Relaxed crystal structures

TaMo2O8 (Cm), relaxed in r2SCAN+U:
{"group": "Cm", "cell": {"a": 9.422, "b": 5.896, "c": 6.396, "beta": 96.24}, "sites": [["Ta", "2a", 0, 0, 0], ["Mo", "2a", 0.3617, 0, 0.3067], ["Mo", "2a", 0.6281, 0, 0.7107], ["O", "2a", 0.175, 0, 0.2404], ["O", "2a", 0.4054, 0, 0.5823], ["O", "2a", 0.6746, 0, 0.463], ["O", "2a", 0.8196, 0, 0.8572], ["O", "4b", 0.0837, 0.2287, 0.8494], ["O", "4b", 0.4309, 0.2476, 0.1987]]}
